Relaxed point defects in Cu2HgIn2S5 (Cm)

Each is one defect in a periodic cell, named by the atoms that it adds and removes. Nearby atoms may have rearranged, and its site needn't be the most stable one. Unless it was free, the lattice is the bulk crystal's, which may come from another functional.

Ir in place of one Hg atom (Cu10Hg4In10IrS25, charge +1, atomic moments summing to 1.6 μB), relaxed in r2SCAN:
50
Lattice="-1.4959 7.9321 5.3887 8.8516 1.983 5.4122 2.9917 3.966 -10.7775" pbc="T T T"
Cu 3.007 3.98 -10.727
In 4.056 5.959 -7.505
In 7.885 5.911 -6.447
S 5.58 5.903 -5.492
Cu 1.529 3.995 -5.382
S 9.62 5.98 -4.683
Cu 5.15 7.896 -4.362
Cu 5.17 3.942 -4.312
S 2.939 7.964 -3.672
S 2.972 3.973 -3.586
S 3.013 11.882 -3.573
Hg 9.152 7.961 -3.123
S 6.887 11.858 -2.577
S 6.611 3.908 -2.483
S 6.59 7.902 -2.546
In 2.542 5.98 -2.162
In 2.571 2.025 -2.066
In 2.518 9.894 -2.118
S 10.52 11.997 -1.226
S 10.645 7.965 -1.106
In 6.326 5.927 -1.01
In 6.337 9.904 -1.047
S 4.015 5.964 -0.106
S 4.039 9.913 -0.109
Cu 10.304 10.025 -0.063
S 4.068 1.972 -0.034
S 8.139 5.907 0.668
S 8.1 9.911 0.676
Cu 3.664 3.983 1.064
Cu 3.667 7.941 1.054
S 1.461 3.991 1.812
S 1.479 7.973 1.834
Hg 7.755 3.959 2.268
Hg 7.715 7.912 2.254
Hg 7.676 11.902 2.268
S 5.154 3.964 2.85
S 5.132 7.926 2.849
In 1.048 5.983 3.282
In 4.844 5.942 4.35
S 9.158 7.947 4.291
S 9.119 11.883 4.319
S 9.144 3.997 4.355
In 4.895 9.854 4.442
S 2.548 5.933 5.304
Cu 8.788 5.987 5.47
Cu 8.832 9.913 5.478
S 6.595 6.14 6.158
S 6.67 9.672 6.269
Cu 2.251 7.902 6.513
Ir 6.252 7.871 7.628

Ir in place of one Hg atom (Cu10Hg4In10IrS25, charge +3), loosely relaxed in r2SCAN:
50
Lattice="-1.4959 7.9321 5.3887 8.8516 1.983 5.4122 2.9917 3.966 -10.7775" pbc="T T T"
In 4.068 5.922 -7.524
S 1.82 5.956 -6.486
In 7.891 5.981 -6.433
S 5.587 5.886 -5.51
Cu 1.536 3.973 -5.368
Cu 1.516 11.83 -5.385
S 9.643 5.955 -4.692
Cu 5.134 7.87 -4.361
Cu 5.161 3.944 -4.309
S 2.939 7.947 -3.668
S 2.972 3.966 -3.578
S 3.011 11.835 -3.603
Hg 9.149 7.817 -3.035
S 6.6 7.912 -2.574
S 6.927 11.923 -2.639
S 6.61 3.94 -2.499
In 2.56 2.027 -2.06
In 2.531 5.966 -2.143
In 2.51 9.861 -2.097
S 10.497 11.911 -1.291
In 6.37 9.903 -1.063
In 6.307 5.95 -1.014
S 4.006 5.989 -0.091
S 4.071 9.932 -0.117
S 4.064 1.999 -0.022
Cu 10.313 9.988 -0.038
S 8.136 5.93 0.652
S 8.11 9.938 0.673
Cu 3.674 4.003 1.067
Cu 3.672 7.967 1.064
S 1.473 3.97 1.816
S 1.468 7.97 1.842
Hg 7.735 7.935 2.238
Hg 7.747 4.092 2.317
Hg 7.673 11.893 2.301
S 5.159 4.019 2.858
S 5.143 7.959 2.85
In 1.101 5.965 3.271
S 9.13 7.919 4.312
S 9.132 3.971 4.383
In 4.858 5.997 4.368
In 4.859 9.898 4.402
S 9.105 11.845 4.358
S 2.557 5.925 5.322
Cu 8.771 5.965 5.512
Cu 8.784 9.868 5.513
S 6.62 6.152 6.263
S 6.605 9.696 6.302
Cu 2.239 7.918 6.48
Ir 6.192 7.905 7.61

Ir in place of one Hg atom (Cu10Hg4In10IrS25, charge -1), loosely relaxed in r2SCAN:
50
Lattice="-1.4959 7.9321 5.3887 8.8516 1.983 5.4122 2.9917 3.966 -10.7775" pbc="T T T"
Cu 2.954 4.196 -10.549
In 4.072 5.989 -7.46
In 7.878 5.888 -6.481
S 5.586 5.941 -5.452
Cu 1.518 3.951 -5.36
S 9.545 6.064 -4.641
Cu 5.116 7.997 -4.411
Cu 5.193 3.947 -4.305
S 2.907 7.962 -3.665
S 2.985 3.959 -3.58
S 3.024 11.925 -3.504
Hg 9.144 8.161 -3.148
S 6.564 7.936 -2.566
S 6.785 11.879 -2.587
S 6.629 3.87 -2.459
In 2.577 5.974 -2.169
In 2.619 1.967 -2.081
In 2.528 9.911 -2.119
S 0.328 2.013 -1.13
In 6.375 5.934 -1.052
S 0.344 5.951 -1.142
S 10.634 7.917 -1.106
In 6.338 9.964 -1.084
S 10.484 12.114 -0.85
S 4.105 1.96 -0.051
S 4.066 5.95 -0.124
S 4.049 9.907 -0.109
Cu 10.285 9.977 -0.117
Cu 0.046 3.972 0
Cu 0.027 7.935 0.028
S 8.131 5.871 0.685
S 8.068 9.872 0.682
Cu 3.751 3.963 1.077
Cu 3.736 7.921 1.06
S 1.555 3.91 1.763
S 1.54 7.985 1.771
Hg 7.733 3.795 2.209
Hg 7.692 11.928 2.199
Hg 7.68 7.873 2.275
S 5.176 3.986 2.898
S 5.144 7.898 2.872
In 0.665 5.945 2.979
S 9.114 11.876 4.284
In 4.775 5.955 4.465
In 4.981 9.794 4.532
S 2.391 5.947 5.126
S 6.689 6.177 6.126
S 6.777 9.543 6.335
Cu 2.242 7.851 6.453
Ir 6.852 7.799 7.779

Ir in place of one Hg atom (Cu10Hg4In10IrS25, charge -3), loosely relaxed in r2SCAN:
50
Lattice="-1.4959 7.9321 5.3887 8.8516 1.983 5.4122 2.9917 3.966 -10.7775" pbc="T T T"
In 4.065 5.938 -7.401
In 7.883 5.597 -6.495
S 1.799 5.94 -6.434
S 5.53 5.961 -5.381
Cu 1.5 11.828 -5.378
S 9.627 5.97 -4.638
Cu 5.158 3.95 -4.279
Cu 5.16 7.942 -4.255
S 2.922 3.948 -3.574
S 2.912 7.941 -3.593
S 3.023 11.924 -3.543
Hg 9.084 7.921 -3.004
S 6.579 3.866 -2.438
S 6.554 8.008 -2.404
In 2.554 1.968 -2.093
In 2.535 5.952 -2.134
In 2.543 9.932 -2.114
S 10.493 11.92 -1.221
In 6.346 10.369 -1.142
S 0.347 1.977 -1.036
In 6.357 5.932 -1.002
S 4.015 2.004 -0.069
S 4.019 5.884 -0.111
S 3.978 9.925 -0.1
Cu 10.315 5.912 0.05
Cu 10.309 10.006 -0.018
Cu 0.108 3.975 0.092
Cu 0.035 7.935 0.077
S 8.098 5.893 0.745
S 8.1 9.893 0.669
Cu 3.625 7.909 0.894
Cu 3.689 3.957 1.171
S 1.493 3.967 1.908
S 1.486 7.903 1.856
Hg 7.648 11.885 2.224
Hg 7.667 7.952 2.257
Hg 7.49 3.959 2.513
S 5.061 7.919 2.651
S 5.01 3.99 3.05
In 0.905 5.944 3.361
S 9.149 7.928 4.318
S 9.138 11.876 4.279
In 4.809 6.168 4.492
In 4.875 9.674 4.488
S 2.464 5.958 5.341
S 6.737 5.744 6.065
S 6.702 10.143 6.163
Ir 5.994 7.931 6.256
Cu 2.294 7.96 6.638
S 4.316 7.975 7.744

Ir in place of one Hg atom (Cu10Hg4In10IrS25, charge -2, atomic moments summing to 0.8 μB), loosely relaxed in r2SCAN:
50
Lattice="-1.4959 7.9321 5.3887 8.8516 1.983 5.4122 2.9917 3.966 -10.7775" pbc="T T T"
In 4.066 5.933 -7.457
In 7.931 5.898 -6.526
S 1.83 5.93 -6.433
S 5.616 5.879 -5.467
Cu 1.52 3.92 -5.362
S 9.617 5.9 -4.694
Cu 5.191 3.925 -4.257
Cu 5.174 7.872 -4.342
S 2.968 3.951 -3.569
S 2.95 7.923 -3.619
S 2.901 11.897 -3.592
Hg 9.202 7.871 -3.053
S 6.894 11.949 -2.836
S 6.614 7.885 -2.517
S 6.58 3.824 -2.398
In 2.545 1.977 -2.088
In 2.538 5.954 -2.128
In 2.548 9.909 -2.13
S 10.466 11.893 -1.322
In 6.419 10.047 -1.179
S 0.325 1.983 -1.031
In 6.36 5.887 -0.999
S 4.032 5.935 -0.102
S 4.087 9.946 -0.148
S 3.982 2.022 -0.042
Cu 10.363 10.015 -0.047
Cu 10.323 13.768 -0.049
Cu 0.087 3.979 0.087
Cu 0.034 7.926 0.075
S 8.129 9.919 0.635
S 8.14 5.958 0.704
Cu 3.695 7.962 0.958
Cu 3.691 4.003 1.162
S 1.523 7.936 1.837
S 1.503 3.973 1.89
Hg 7.669 7.985 2.258
Hg 7.597 11.868 2.266
Hg 7.568 4.074 2.442
S 5.099 7.944 2.752
S 5.063 4.117 3.006
In 0.904 5.962 3.308
S 9.144 7.931 4.315
S 9.146 11.862 4.283
In 4.817 6.232 4.619
In 4.868 9.653 4.625
S 2.434 5.929 5.316
S 6.732 5.846 6.175
S 6.708 10.081 6.26
Cu 2.097 7.934 6.49
Ir 5.802 7.949 6.59

Ir in place of one Hg atom (Cu10Hg4In10IrS25, atomic moments summing to 2.4 μB), loosely relaxed in r2SCAN:
50
Lattice="-1.4959 7.9321 5.3887 8.8516 1.983 5.4122 2.9917 3.966 -10.7775" pbc="T T T"
In 4.051 5.939 -7.521
S 1.805 5.941 -6.499
In 7.879 5.942 -6.441
S 5.568 5.919 -5.498
Cu 1.531 3.963 -5.358
Cu 1.53 11.841 -5.407
S 9.642 5.964 -4.708
Cu 5.148 7.907 -4.352
Cu 5.164 3.956 -4.323
S 2.974 3.964 -3.565
S 2.941 7.938 -3.635
S 2.998 11.869 -3.6
Hg 9.193 7.942 -3.127
S 6.839 11.902 -2.572
S 6.617 3.955 -2.509
S 6.608 7.923 -2.549
In 2.555 1.991 -2.077
In 2.533 5.966 -2.129
In 2.527 9.893 -2.118
S 10.531 11.892 -1.259
In 6.352 9.932 -1.056
In 6.337 5.958 -1.016
S 4.059 1.985 -0.055
S 4.03 5.964 -0.095
S 4.049 9.918 -0.106
Cu 10.323 9.966 -0.028
S 8.135 5.949 0.669
S 8.108 9.915 0.675
Cu 3.676 3.984 1.069
Cu 3.671 7.945 1.064
S 1.478 3.971 1.81
S 1.476 7.945 1.824
Hg 7.747 3.977 2.261
Hg 7.696 7.94 2.265
Hg 7.702 11.92 2.261
S 5.147 3.997 2.866
S 5.122 7.935 2.878
In 1.033 5.953 3.289
S 9.145 3.974 4.344
S 9.142 7.93 4.307
S 9.129 11.87 4.321
In 4.879 5.954 4.416
In 4.884 9.912 4.422
S 2.551 5.94 5.309
Cu 8.811 5.961 5.476
Cu 8.822 9.897 5.482
S 6.62 6.078 6.203
S 6.615 9.791 6.214
Cu 2.242 7.919 6.501
Ir 6.167 7.931 7.592

Ir in place of one Hg atom (Cu10Hg4In10IrS25, charge +2, atomic moments summing to 0.8 μB), loosely relaxed in r2SCAN:
50
Lattice="-1.4959 7.9321 5.3887 8.8516 1.983 5.4122 2.9917 3.966 -10.7775" pbc="T T T"
In 4.061 5.938 -7.516
In 7.891 5.935 -6.461
S 1.807 5.971 -6.499
S 5.59 5.882 -5.508
Cu 1.534 3.982 -5.376
Cu 1.522 11.87 -5.368
S 9.638 5.951 -4.707
Cu 5.124 7.867 -4.37
Cu 5.165 3.937 -4.308
S 2.922 7.952 -3.678
S 2.968 3.976 -3.58
S 3.001 11.856 -3.582
Hg 9.147 7.84 -3.069
S 6.864 11.875 -2.652
S 6.586 7.886 -2.574
S 6.611 3.912 -2.486
In 2.565 2.036 -2.058
In 2.524 5.974 -2.145
In 2.508 9.873 -2.108
S 10.574 11.98 -1.285
In 6.358 9.889 -1.075
In 6.31 5.929 -1.011
S 4.007 5.984 -0.098
S 4.063 9.924 -0.122
Cu 10.322 10.029 -0.083
S 4.067 1.996 -0.032
S 8.136 5.929 0.657
S 8.116 9.933 0.653
Cu 3.676 4.001 1.067
Cu 3.677 7.962 1.065
S 1.478 3.979 1.819
S 1.479 7.987 1.835
Hg 7.723 7.944 2.241
Hg 7.747 4.066 2.311
Hg 7.675 11.891 2.285
S 5.157 3.997 2.86
S 5.137 7.939 2.869
In 1.126 5.983 3.266
S 9.128 7.931 4.314
S 9.105 11.856 4.345
S 9.136 3.998 4.383
In 4.866 5.963 4.392
In 4.893 9.873 4.453
S 2.556 5.92 5.321
Cu 8.765 5.975 5.523
Cu 8.787 9.884 5.515
S 6.599 6.141 6.267
S 6.637 9.686 6.348
Cu 2.216 7.913 6.47
Ir 6.192 7.887 7.666
